Relaxed crystal structures

Cu13Si2 (P-1), relaxed in r2SCAN+rVV10:
{"group": "P-1", "cell": {"a": 4.372, "b": 6.199, "c": 6.719, "alpha": 71.08, "beta": 83.97, "gamma": 89.44}, "sites": [["Cu", "1a", 0, 0, 0], ["Cu", "2i", 0.1363, 0.258, 0.209], ["Cu", "2i", 0.2011, 0.3996, 0.8068], ["Cu", "2i", 0.2635, 0.5284, 0.3996], ["Cu", "2i", 0.334, 0.6634, 0.997], ["Cu", "2i", 0.3866, 0.8033, 0.5937], ["Cu", "2i", 0.4668, 0.9308, 0.1982], ["Si", "2i", 0.0749, 0.1413, 0.6081]]}

NiIr3 (I4/mmm), relaxed in r2SCAN+rVV10:
{"group": "I4/mmm", "cell": {"a": 3.757, "c": 7.54}, "sites": [["Ni", "2a", 0, 0, 0], ["Ir", "2b", 0, 0, 0.5], ["Ir", "4d", 0, 0.5, 0.25]]}

Ta3Ni7 (P-1), relaxed in r2SCAN+rVV10:
{"group": "P-1", "cell": {"a": 6.258, "b": 6.392, "c": 7.419, "alpha": 103.15, "beta": 104.41, "gamma": 112.91}, "sites": [["Ta", "2i", 0.0068, 0.2248, 0.3578], ["Ta", "2i", 0.3439, 0.4715, 0.1271], ["Ta", "2i", 0.3947, 0.0502, 0.2728], ["Ni", "1a", 0, 0, 0], ["Ni", "1h", 0.5, 0.5, 0.5], ["Ni", "2i", 0.0585, 0.2045, 0.767], ["Ni", "2i", 0.1163, 0.6734, 0.9593], ["Ni", "2i", 0.2281, 0.6814, 0.3995], ["Ni", "2i", 0.2601, 0.5588, 0.7043], ["Ni", "2i", 0.3174, 0.1293, 0.5905], ["Ni", "2i", 0.3984, 0.1189, 0.94]]}

Ta3Ni7 (C2/m), relaxed in r2SCAN+rVV10:
{"group": "C2/m", "cell": {"a": 8.314, "b": 3.404, "c": 8.784, "beta": 92.71}, "sites": [["Ta", "2a", 0, 0, 0], ["Ta", "4i", 0.8892, 0, 0.3121], ["Ni", "4i", 0.2949, 0, 0.1051], ["Ni", "4i", 0.5918, 0, 0.2089], ["Ni", "4i", 0.1939, 0, 0.4063], ["Ni", "2d", 0, 0.5, 0.5]]}

Pr2Ga (Pnma), relaxed in r2SCAN+rVV10:
{"group": "Pnma", "cell": {"a": 6.736, "b": 5.206, "c": 9.719}, "sites": [["Pr", "4c", 0.0073, 0.25, 0.1929], ["Pr", "4c", 0.1901, 0.25, 0.5837], ["Ga", "4c", 0.2181, 0.25, 0.9025]]}

Y2Ga (Pnma), relaxed in r2SCAN+rVV10:
{"group": "Pnma", "cell": {"a": 6.855, "b": 4.788, "c": 9.436}, "sites": [["Y", "4c", 0.0399, 0.25, 0.1855], ["Y", "4c", 0.1538, 0.25, 0.5694], ["Ga", "4c", 0.2182, 0.25, 0.8831]]}

Pr (Fm-3m), relaxed in r2SCAN+rVV10:
{"group": "Fm-3m", "cell": {"a": 5.231}, "sites": [["Pr", "4a", 0, 0, 0]]}

Pt7Au2 (P-31m), relaxed in r2SCAN+rVV10:
{"group": "P-31m", "cell": {"a": 4.831, "c": 6.915}, "sites": [["Pt", "1a", 0, 0, 0], ["Pt", "6k", 0.3308, 0, 0.3353], ["Au", "2c", "1/3", "2/3", 0]]}

Pt7Au2 (P-3m1), no spin, relaxed in r2SCAN+rVV10:
{"group": "P-3m1", "cell": {"a": 2.792, "c": 20.725}, "sites": [["Pt", "1a", 0, 0, 0], ["Pt", "2d", "1/3", "2/3", 0.1083], ["Pt", "2d", "1/3", "2/3", 0.7831], ["Pt", "2c", 0, 0, 0.3265], ["Au", "2d", "1/3", "2/3", 0.4409]]}
